Relaxed structures: Fm-3m Pd(110) on Fm-3m CrN(100)

5 cells of Pd(110) on 3 of CrN(100), with [1-11] along [01-3]; the film is strained by +0.4% and −4.2% in the plane and +2.2% along its normal. The learned potential PET-MAD placed the film on the substrate, for up to three pairs of terminations. DFT then relaxed up to 6 Å on each side of the interface, with the rest of the substrate held and the rest of the film rigid, and the same atoms of each slab alone.

The strained slab of Fm-3m Pd(110) alone (Pd45), relaxed in r2SCAN+rVV10:
45
Lattice="2.9853 5.7655 0 -5.9706 5.7655 0 0 0 25.6" pbc="T T F"
Pd -0.626 1.153 7.26
Pd -2.417 4.612 7.26
Pd -0.029 5.765 7.26
Pd -4.208 8.071 7.26
Pd -1.82 9.224 7.26
Pd -0.328 3.459 8.56
Pd 2.06 4.612 8.56
Pd -4.508 5.765 8.56
Pd -2.119 6.918 8.56
Pd 0.269 8.071 8.56
Pd -0.628 1.152 10
Pd -2.419 4.611 10
Pd -0.031 5.764 10
Pd -4.21 8.071 10
Pd -1.822 9.224 10
Pd -0.33 3.458 11.393
Pd 2.058 4.611 11.393
Pd -4.51 5.764 11.393
Pd -2.122 6.917 11.393
Pd 0.267 8.07 11.393
Pd -0.629 1.151 12.805
Pd -2.42 4.611 12.805
Pd -0.032 5.764 12.805
Pd -4.212 8.07 12.805
Pd -1.823 9.223 12.805
Pd -0.33 3.459 14.181
Pd 2.058 4.612 14.181
Pd -4.51 5.765 14.181
Pd -2.121 6.918 14.181
Pd 0.267 8.071 14.181
Pd -0.623 1.155 15.583
Pd -2.414 4.614 15.583
Pd -0.026 5.767 15.583
Pd -4.206 8.074 15.583
Pd -1.817 9.227 15.583
Pd -0.324 3.46 17.016
Pd 2.064 4.613 17.016
Pd -4.504 5.766 17.016
Pd -2.116 6.919 17.016
Pd 0.273 8.072 17.016
Pd -0.623 1.153 18.332
Pd -2.414 4.612 18.332
Pd -0.026 5.765 18.332
Pd -4.205 8.071 18.332
Pd -1.817 9.224 18.332
